Relaxed structures from a DFT study of the step SiH2(g) + H* → SiH3* (at a surface Si atom at a step's edge; with very narrow terraces) on H-covered 4H-SiC(000-1) with bilayer steps

They can include metastable forms, forms that only their symmetry keeps from distorting, and reference structures, such as a clean host or a free molecule. Many lattices were held, and may come from another functional. Learned potentials proposed many of the starting structures, and made any amorphous part.

A slab (80 C, 74 H and 81 Si atoms), relaxed in r2SCAN+rVV10 with the first 96 atoms held:
235
Lattice="12.2996 0 0 0 21.3035 0 0 0 19" pbc="T T F"
H 0 0 4.75
H 3.075 0 4.75
H 6.15 0 4.75
H 9.225 0 4.75
H 1.537 2.663 4.75
H 4.612 2.663 4.75
H 7.687 2.663 4.75
H 10.762 2.663 4.75
H 0 5.326 4.75
H 3.075 5.326 4.75
H 6.15 5.326 4.75
H 9.225 5.326 4.75
H 1.537 7.989 4.75
H 4.612 7.989 4.75
H 7.687 7.989 4.75
H 10.762 7.989 4.75
H 0 10.652 4.75
H 3.075 10.652 4.75
H 6.15 10.652 4.75
H 9.225 10.652 4.75
H 1.537 13.315 4.75
H 4.612 13.315 4.75
H 7.687 13.315 4.75
H 10.762 13.315 4.75
H 0 15.978 4.75
H 3.075 15.978 4.75
H 6.15 15.978 4.75
H 9.225 15.978 4.75
H 1.537 18.641 4.75
H 4.612 18.641 4.75
H 7.687 18.641 4.75
H 10.762 18.641 4.75
Si 0 0 6.24
Si 3.075 0 6.24
Si 6.15 0 6.24
Si 9.225 0 6.24
Si 1.537 2.663 6.24
Si 4.612 2.663 6.24
Si 7.687 2.663 6.24
Si 10.762 2.663 6.24
Si 0 5.326 6.24
Si 3.075 5.326 6.24
Si 6.15 5.326 6.24
Si 9.225 5.326 6.24
Si 1.537 7.989 6.24
Si 4.612 7.989 6.24
Si 7.687 7.989 6.24
Si 10.762 7.989 6.24
Si 0 10.652 6.24
Si 3.075 10.652 6.24
Si 6.15 10.652 6.24
Si 9.225 10.652 6.24
Si 1.537 13.315 6.24
Si 4.612 13.315 6.24
Si 7.687 13.315 6.24
Si 10.762 13.315 6.24
Si 0 15.978 6.24
Si 3.075 15.978 6.24
Si 6.15 15.978 6.24
Si 9.225 15.978 6.24
Si 1.537 18.641 6.24
Si 4.612 18.641 6.24
Si 7.687 18.641 6.24
Si 10.762 18.641 6.24
C 0 1.775 6.867
C 3.075 1.775 6.867
C 6.15 1.775 6.867
C 9.225 1.775 6.867
C 1.537 4.438 6.867
C 4.612 4.438 6.867
C 7.687 4.438 6.867
C 10.762 4.438 6.867
C 0 7.101 6.867
C 3.075 7.101 6.867
C 6.15 7.101 6.867
C 9.225 7.101 6.867
C 1.537 9.764 6.867
C 4.612 9.764 6.867
C 7.687 9.764 6.867
C 10.762 9.764 6.867
C 0 12.427 6.867
C 3.075 12.427 6.867
C 6.15 12.427 6.867
C 9.225 12.427 6.867
C 1.537 15.09 6.867
C 4.612 15.09 6.867
C 7.687 15.09 6.867
C 10.762 15.09 6.867
C 0 17.753 6.867
C 3.075 17.753 6.867
C 6.15 17.753 6.867
C 9.225 17.753 6.867
C 1.537 20.416 6.867
C 4.612 20.416 6.867
C 7.687 20.416 6.867
C 10.762 20.416 6.867
Si 1.537 4.441 8.749
Si 4.611 4.438 8.747
Si 7.688 4.438 8.747
Si 10.762 4.441 8.749
Si 3.072 7.104 8.746
Si 9.228 7.104 8.747
Si 1.537 9.763 8.748
Si 10.763 9.763 8.748
Si 0 12.424 8.748
Si 3.075 12.423 8.748
Si 6.15 12.423 8.748
Si 9.225 12.423 8.748
Si 1.537 20.422 8.735
Si 4.612 20.423 8.735
Si 7.687 20.423 8.735
Si 10.762 20.422 8.735
Si 0 1.779 8.752
Si 3.075 1.779 8.752
Si 6.15 1.779 8.752
Si 9.225 1.779 8.752
Si 0 7.104 8.75
Si 6.149 7.098 8.751
Si 4.613 9.758 8.755
Si 7.687 9.758 8.755
Si 1.538 15.09 8.757
Si 4.612 15.09 8.757
Si 7.687 15.09 8.757
Si 10.762 15.09 8.757
Si 0 17.747 8.763
Si 3.075 17.748 8.763
Si 6.15 17.747 8.763
Si 9.225 17.748 8.763
C 1.538 0.889 9.34
C 4.612 0.889 9.34
C 7.687 0.889 9.34
C 10.762 0.889 9.34
C 0 3.554 9.341
C 3.074 3.554 9.341
C 6.15 3.554 9.34
C 9.225 3.554 9.341
C 1.537 6.217 9.333
C 4.606 6.215 9.324
C 7.692 6.215 9.327
C 10.762 6.216 9.333
C 0 19.537 9.316
C 3.075 19.537 9.316
C 6.15 19.537 9.316
C 9.225 19.537 9.316
C 0 8.875 9.381
C 3.073 8.875 9.379
C 6.15 8.86 9.405
C 9.227 8.875 9.378
C 1.538 11.535 9.38
C 4.613 11.533 9.379
C 7.687 11.533 9.379
C 10.762 11.535 9.379
C 0 14.196 9.378
C 3.075 14.195 9.377
C 6.15 14.196 9.378
C 9.224 14.195 9.377
C 1.538 16.868 9.412
C 4.612 16.868 9.412
C 7.688 16.868 9.412
C 10.762 16.868 9.412
H 1.538 0.883 10.443
H 4.612 0.883 10.443
H 7.687 0.883 10.443
H 10.762 0.883 10.443
H 0 3.558 10.444
H 3.076 3.558 10.444
H 6.15 3.557 10.442
H 9.223 3.557 10.444
H 1.538 6.201 10.434
H 4.586 6.189 10.422
H 7.712 6.188 10.426
H 10.761 6.201 10.434
H 0 19.584 10.411
H 3.075 19.584 10.411
H 6.15 19.584 10.411
H 9.225 19.584 10.411
Si 0.001 8.873 11.262
Si 3.072 8.876 11.258
Si 6.15 8.857 11.302
Si 9.23 8.876 11.257
Si 1.538 11.522 11.27
Si 4.612 11.525 11.268
Si 7.688 11.524 11.269
Si 10.763 11.522 11.27
Si 0 14.178 11.266
Si 3.075 14.179 11.265
Si 6.15 14.179 11.266
Si 9.225 14.179 11.265
Si 1.538 16.847 11.312
Si 4.612 16.847 11.312
Si 7.688 16.847 11.312
Si 10.762 16.847 11.312
H 0 7.472 11.788
H 3.078 7.472 11.774
H 9.233 7.472 11.77
C 1.537 9.741 11.87
C 7.697 9.749 11.874
C 10.764 9.742 11.87
C 4.604 9.751 11.873
C 0.001 12.403 11.867
C 3.074 12.405 11.866
C 6.15 12.404 11.866
C 9.226 12.405 11.866
C 1.538 15.055 11.864
C 4.612 15.054 11.864
C 7.688 15.054 11.864
C 10.762 15.055 11.864
H 6.062 5.529 12.02
H 0 18.697 12.05
H 3.075 18.697 12.05
H 6.15 18.696 12.05
H 9.225 18.697 12.05
C 0 17.605 12.059
C 3.075 17.605 12.06
C 6.15 17.605 12.059
C 9.225 17.605 12.06
Si 6.148 6.879 12.639
H 1.54 9.741 12.971
H 10.761 9.742 12.971
H 4.582 9.755 12.974
H 7.72 9.754 12.975
H 0 12.411 12.969
H 3.076 12.412 12.968
H 6.15 12.41 12.968
H 9.224 12.411 12.968
H 1.538 15.043 12.966
H 4.612 15.043 12.966
H 7.688 15.043 12.966
H 10.762 15.043 12.966
H 0 17.303 13.117
H 3.075 17.304 13.117
H 6.15 17.303 13.117
H 9.225 17.303 13.117
H 7.38 6.883 13.477
H 5 6.989 13.584

A slab (80 C, 74 H and 81 Si atoms), relaxed in rev-vdW-DF2 with the first 96 atoms held:
235
Lattice="12.2996 0 0 0 21.3035 0 0 0 19" pbc="T T F"
H 0 0 4.75
H 3.075 0 4.75
H 6.15 0 4.75
H 9.225 0 4.75
H 1.537 2.663 4.75
H 4.612 2.663 4.75
H 7.687 2.663 4.75
H 10.762 2.663 4.75
H 0 5.326 4.75
H 3.075 5.326 4.75
H 6.15 5.326 4.75
H 9.225 5.326 4.75
H 1.537 7.989 4.75
H 4.612 7.989 4.75
H 7.687 7.989 4.75
H 10.762 7.989 4.75
H 0 10.652 4.75
H 3.075 10.652 4.75
H 6.15 10.652 4.75
H 9.225 10.652 4.75
H 1.537 13.315 4.75
H 4.612 13.315 4.75
H 7.687 13.315 4.75
H 10.762 13.315 4.75
H 0 15.978 4.75
H 3.075 15.978 4.75
H 6.15 15.978 4.75
H 9.225 15.978 4.75
H 1.537 18.641 4.75
H 4.612 18.641 4.75
H 7.687 18.641 4.75
H 10.762 18.641 4.75
Si 0 0 6.24
Si 3.075 0 6.24
Si 6.15 0 6.24
Si 9.225 0 6.24
Si 1.537 2.663 6.24
Si 4.612 2.663 6.24
Si 7.687 2.663 6.24
Si 10.762 2.663 6.24
Si 0 5.326 6.24
Si 3.075 5.326 6.24
Si 6.15 5.326 6.24
Si 9.225 5.326 6.24
Si 1.537 7.989 6.24
Si 4.612 7.989 6.24
Si 7.687 7.989 6.24
Si 10.762 7.989 6.24
Si 0 10.652 6.24
Si 3.075 10.652 6.24
Si 6.15 10.652 6.24
Si 9.225 10.652 6.24
Si 1.537 13.315 6.24
Si 4.612 13.315 6.24
Si 7.687 13.315 6.24
Si 10.762 13.315 6.24
Si 0 15.978 6.24
Si 3.075 15.978 6.24
Si 6.15 15.978 6.24
Si 9.225 15.978 6.24
Si 1.537 18.641 6.24
Si 4.612 18.641 6.24
Si 7.687 18.641 6.24
Si 10.762 18.641 6.24
C 0 1.775 6.867
C 3.075 1.775 6.867
C 6.15 1.775 6.867
C 9.225 1.775 6.867
C 1.537 4.438 6.867
C 4.612 4.438 6.867
C 7.687 4.438 6.867
C 10.762 4.438 6.867
C 0 7.101 6.867
C 3.075 7.101 6.867
C 6.15 7.101 6.867
C 9.225 7.101 6.867
C 1.537 9.764 6.867
C 4.612 9.764 6.867
C 7.687 9.764 6.867
C 10.762 9.764 6.867
C 0 12.427 6.867
C 3.075 12.427 6.867
C 6.15 12.427 6.867
C 9.225 12.427 6.867
C 1.537 15.09 6.867
C 4.612 15.09 6.867
C 7.687 15.09 6.867
C 10.762 15.09 6.867
C 0 17.753 6.867
C 3.075 17.753 6.867
C 6.15 17.753 6.867
C 9.225 17.753 6.867
C 1.537 20.416 6.867
C 4.612 20.416 6.867
C 7.687 20.416 6.867
C 10.762 20.416 6.867
Si 1.537 20.422 8.744
Si 4.612 20.422 8.744
Si 7.687 20.422 8.744
Si 10.762 20.422 8.744
Si 0 1.779 8.761
Si 3.075 1.779 8.761
Si 6.15 1.779 8.761
Si 9.225 1.779 8.761
Si 1.537 4.441 8.757
Si 4.611 4.439 8.755
Si 7.688 4.438 8.755
Si 10.762 4.441 8.757
Si 0 7.104 8.757
Si 3.072 7.105 8.753
Si 6.149 7.098 8.758
Si 9.227 7.105 8.754
Si 1.537 9.762 8.759
Si 4.614 9.757 8.765
Si 7.686 9.757 8.765
Si 10.763 9.762 8.759
Si 0 12.423 8.759
Si 3.075 12.422 8.759
Si 6.15 12.423 8.758
Si 9.224 12.422 8.759
Si 1.538 15.09 8.768
Si 4.613 15.09 8.768
Si 7.687 15.09 8.768
Si 10.762 15.09 8.768
Si 0 17.747 8.771
Si 3.075 17.747 8.771
Si 6.15 17.747 8.771
Si 9.225 17.747 8.771
C 1.537 6.217 9.348
C 4.607 6.215 9.34
C 7.691 6.215 9.342
C 10.762 6.217 9.348
C 0 19.537 9.332
C 3.075 19.537 9.332
C 6.15 19.537 9.332
C 9.225 19.537 9.332
C 1.537 0.888 9.357
C 4.612 0.889 9.357
C 7.687 0.889 9.357
C 10.762 0.888 9.357
C 0 3.555 9.357
C 3.074 3.554 9.358
C 6.15 3.555 9.356
C 9.225 3.554 9.358
C 0 8.874 9.398
C 3.073 8.874 9.395
C 6.15 8.859 9.42
C 9.226 8.875 9.395
C 1.537 11.533 9.398
C 4.614 11.532 9.397
C 7.686 11.532 9.397
C 10.762 11.534 9.398
C 0 14.196 9.396
C 3.075 14.195 9.396
C 6.15 14.196 9.396
C 9.224 14.195 9.396
C 1.538 16.868 9.429
C 4.612 16.868 9.429
C 7.687 16.868 9.429
C 10.762 16.868 9.429
H 4.588 6.188 10.447
H 0 19.588 10.436
H 3.075 19.588 10.436
H 6.15 19.588 10.436
H 9.225 19.588 10.436
H 1.537 0.882 10.468
H 4.613 0.883 10.468
H 7.687 0.883 10.468
H 10.762 0.882 10.468
H 0 3.559 10.469
H 3.076 3.559 10.47
H 6.15 3.557 10.467
H 9.223 3.559 10.47
H 1.538 6.199 10.458
H 7.711 6.187 10.45
H 10.761 6.199 10.458
Si 6.15 8.838 11.325
Si 0 8.853 11.287
Si 3.073 8.858 11.282
Si 9.229 8.857 11.281
Si 1.538 11.514 11.296
Si 4.612 11.518 11.294
Si 7.688 11.517 11.295
Si 10.763 11.515 11.296
Si 0 14.181 11.292
Si 3.075 14.182 11.292
Si 6.15 14.181 11.292
Si 9.225 14.182 11.292
Si 1.537 16.862 11.338
Si 4.613 16.862 11.338
Si 7.687 16.862 11.338
Si 10.762 16.862 11.338
H 0 7.438 11.806
H 3.077 7.439 11.791
H 9.233 7.438 11.787
C 1.537 9.727 11.903
C 4.605 9.737 11.905
C 7.696 9.735 11.906
C 10.764 9.728 11.902
C 0 12.401 11.899
C 3.074 12.403 11.898
C 6.15 12.401 11.899
C 9.226 12.402 11.898
C 1.537 15.065 11.896
C 4.612 15.064 11.896
C 7.688 15.064 11.896
C 10.763 15.065 11.896
H 6.061 5.488 12.047
C 0 17.629 12.093
C 3.075 17.629 12.094
C 6.15 17.629 12.094
C 9.225 17.629 12.094
H 0 18.73 12.081
H 3.075 18.73 12.081
H 6.15 18.73 12.081
H 9.225 18.73 12.081
Si 6.148 6.85 12.665
H 1.54 9.728 13.012
H 4.584 9.743 13.015
H 7.718 9.743 13.016
H 10.761 9.729 13.012
H 0 12.408 13.011
H 3.076 12.409 13.009
H 6.15 12.408 13.01
H 9.224 12.409 13.01
H 1.538 15.051 13.007
H 4.612 15.05 13.007
H 7.688 15.05 13.007
H 10.762 15.05 13.007
H 0 17.324 13.159
H 3.075 17.324 13.159
H 6.15 17.324 13.16
H 9.225 17.324 13.159
H 7.39 6.86 13.509
H 4.992 6.967 13.616

A slab (80 C, 74 H and 81 Si atoms), relaxed in PBEsol with the first 96 atoms held:
235
Lattice="12.2996 0 0 0 21.3035 0 0 0 19" pbc="T T F"
H 0 0 4.75
H 3.075 0 4.75
H 6.15 0 4.75
H 9.225 0 4.75
H 1.537 2.663 4.75
H 4.612 2.663 4.75
H 7.687 2.663 4.75
H 10.762 2.663 4.75
H 0 5.326 4.75
H 3.075 5.326 4.75
H 6.15 5.326 4.75
H 9.225 5.326 4.75
H 1.537 7.989 4.75
H 4.612 7.989 4.75
H 7.687 7.989 4.75
H 10.762 7.989 4.75
H 0 10.652 4.75
H 3.075 10.652 4.75
H 6.15 10.652 4.75
H 9.225 10.652 4.75
H 1.537 13.315 4.75
H 4.612 13.315 4.75
H 7.687 13.315 4.75
H 10.762 13.315 4.75
H 0 15.978 4.75
H 3.075 15.978 4.75
H 6.15 15.978 4.75
H 9.225 15.978 4.75
H 1.537 18.641 4.75
H 4.612 18.641 4.75
H 7.687 18.641 4.75
H 10.762 18.641 4.75
Si 0 0 6.24
Si 3.075 0 6.24
Si 6.15 0 6.24
Si 9.225 0 6.24
Si 1.537 2.663 6.24
Si 4.612 2.663 6.24
Si 7.687 2.663 6.24
Si 10.762 2.663 6.24
Si 0 5.326 6.24
Si 3.075 5.326 6.24
Si 6.15 5.326 6.24
Si 9.225 5.326 6.24
Si 1.537 7.989 6.24
Si 4.612 7.989 6.24
Si 7.687 7.989 6.24
Si 10.762 7.989 6.24
Si 0 10.652 6.24
Si 3.075 10.652 6.24
Si 6.15 10.652 6.24
Si 9.225 10.652 6.24
Si 1.537 13.315 6.24
Si 4.612 13.315 6.24
Si 7.687 13.315 6.24
Si 10.762 13.315 6.24
Si 0 15.978 6.24
Si 3.075 15.978 6.24
Si 6.15 15.978 6.24
Si 9.225 15.978 6.24
Si 1.537 18.641 6.24
Si 4.612 18.641 6.24
Si 7.687 18.641 6.24
Si 10.762 18.641 6.24
C 0 1.775 6.867
C 3.075 1.775 6.867
C 6.15 1.775 6.867
C 9.225 1.775 6.867
C 1.537 4.438 6.867
C 4.612 4.438 6.867
C 7.687 4.438 6.867
C 10.762 4.438 6.867
C 0 7.101 6.867
C 3.075 7.101 6.867
C 6.15 7.101 6.867
C 9.225 7.101 6.867
C 1.537 9.764 6.867
C 4.612 9.764 6.867
C 7.687 9.764 6.867
C 10.762 9.764 6.867
C 0 12.427 6.867
C 3.075 12.427 6.867
C 6.15 12.427 6.867
C 9.225 12.427 6.867
C 1.537 15.09 6.867
C 4.612 15.09 6.867
C 7.687 15.09 6.867
C 10.762 15.09 6.867
C 0 17.753 6.867
C 3.075 17.753 6.867
C 6.15 17.753 6.867
C 9.225 17.753 6.867
C 1.537 20.416 6.867
C 4.612 20.416 6.867
C 7.687 20.416 6.867
C 10.762 20.416 6.867
Si 4.611 4.439 8.749
Si 7.688 4.439 8.75
Si 3.072 7.104 8.748
Si 9.227 7.104 8.749
Si 1.537 20.422 8.739
Si 4.612 20.422 8.739
Si 7.687 20.422 8.739
Si 10.762 20.422 8.739
Si 0 1.779 8.754
Si 3.075 1.779 8.754
Si 6.15 1.779 8.754
Si 9.225 1.779 8.754
Si 1.537 4.442 8.751
Si 10.762 4.442 8.751
Si 0 7.104 8.751
Si 6.149 7.098 8.752
Si 1.537 9.763 8.751
Si 4.614 9.758 8.757
Si 7.686 9.758 8.757
Si 10.763 9.763 8.751
Si 0 12.423 8.752
Si 3.075 12.422 8.752
Si 6.15 12.423 8.751
Si 9.225 12.422 8.752
Si 1.538 15.09 8.761
Si 4.612 15.09 8.761
Si 7.687 15.09 8.761
Si 10.762 15.09 8.761
Si 0 17.747 8.764
Si 3.075 17.747 8.764
Si 6.15 17.747 8.765
Si 9.225 17.747 8.765
C 1.537 0.889 9.348
C 4.612 0.889 9.348
C 7.687 0.889 9.348
C 10.762 0.889 9.348
C 0 3.555 9.349
C 3.074 3.554 9.349
C 6.149 3.555 9.348
C 9.225 3.554 9.349
C 1.537 6.218 9.341
C 4.607 6.216 9.333
C 7.691 6.216 9.336
C 10.762 6.218 9.341
C 0 19.536 9.325
C 3.075 19.536 9.325
C 6.15 19.536 9.325
C 9.225 19.536 9.325
C 0 8.876 9.383
C 3.074 8.876 9.382
C 6.15 8.861 9.406
C 9.226 8.876 9.382
C 1.538 11.534 9.386
C 4.614 11.533 9.385
C 7.686 11.533 9.385
C 10.762 11.534 9.386
C 0 14.196 9.384
C 3.075 14.195 9.383
C 6.15 14.196 9.383
C 9.224 14.195 9.383
C 1.538 16.867 9.417
C 4.612 16.867 9.417
C 7.687 16.867 9.417
C 10.762 16.867 9.417
H 4.593 6.196 10.443
H 7.705 6.196 10.447
H 0 19.575 10.431
H 3.075 19.576 10.431
H 6.15 19.576 10.431
H 9.225 19.576 10.431
H 1.537 0.884 10.459
H 4.612 0.885 10.459
H 7.687 0.885 10.459
H 10.762 0.884 10.459
H 0 3.558 10.46
H 3.076 3.558 10.46
H 6.149 3.561 10.459
H 9.223 3.557 10.46
H 1.538 6.211 10.452
H 10.762 6.211 10.452
Si 0 8.864 11.265
Si 3.075 8.869 11.262
Si 6.15 8.855 11.301
Si 9.227 8.869 11.261
Si 1.538 11.516 11.278
Si 4.612 11.522 11.276
Si 7.688 11.521 11.276
Si 10.763 11.517 11.278
Si 0 14.177 11.274
Si 3.074 14.179 11.273
Si 6.15 14.179 11.273
Si 9.226 14.179 11.273
Si 1.537 16.85 11.319
Si 4.612 16.85 11.319
Si 7.688 16.85 11.319
Si 10.763 16.85 11.319
H 0 7.443 11.781
H 3.088 7.446 11.774
H 9.222 7.446 11.77
C 1.537 9.731 11.883
C 4.605 9.745 11.885
C 7.696 9.743 11.886
C 10.764 9.733 11.883
C 0.001 12.4 11.88
C 3.074 12.403 11.879
C 6.15 12.403 11.879
C 9.226 12.402 11.879
C 1.537 15.057 11.877
C 4.612 15.057 11.877
C 7.688 15.057 11.877
C 10.763 15.057 11.877
H 6.06 5.504 12.015
C 0 17.615 12.07
C 3.075 17.614 12.07
C 6.15 17.614 12.07
C 9.225 17.614 12.07
H 0 18.717 12.053
H 3.075 18.716 12.054
H 6.15 18.716 12.054
H 9.225 18.716 12.054
Si 6.148 6.872 12.629
H 1.539 9.729 12.992
H 4.586 9.744 12.994
H 7.716 9.743 12.995
H 10.761 9.73 12.992
H 0 12.408 12.99
H 3.076 12.41 12.989
H 6.15 12.41 12.99
H 9.224 12.41 12.989
H 1.538 15.046 12.988
H 4.612 15.046 12.988
H 7.688 15.046 12.988
H 10.762 15.046 12.988
H 0 17.312 13.136
H 3.075 17.311 13.136
H 6.15 17.311 13.136
H 9.225 17.311 13.136
H 7.392 6.877 13.475
H 4.991 6.984 13.587
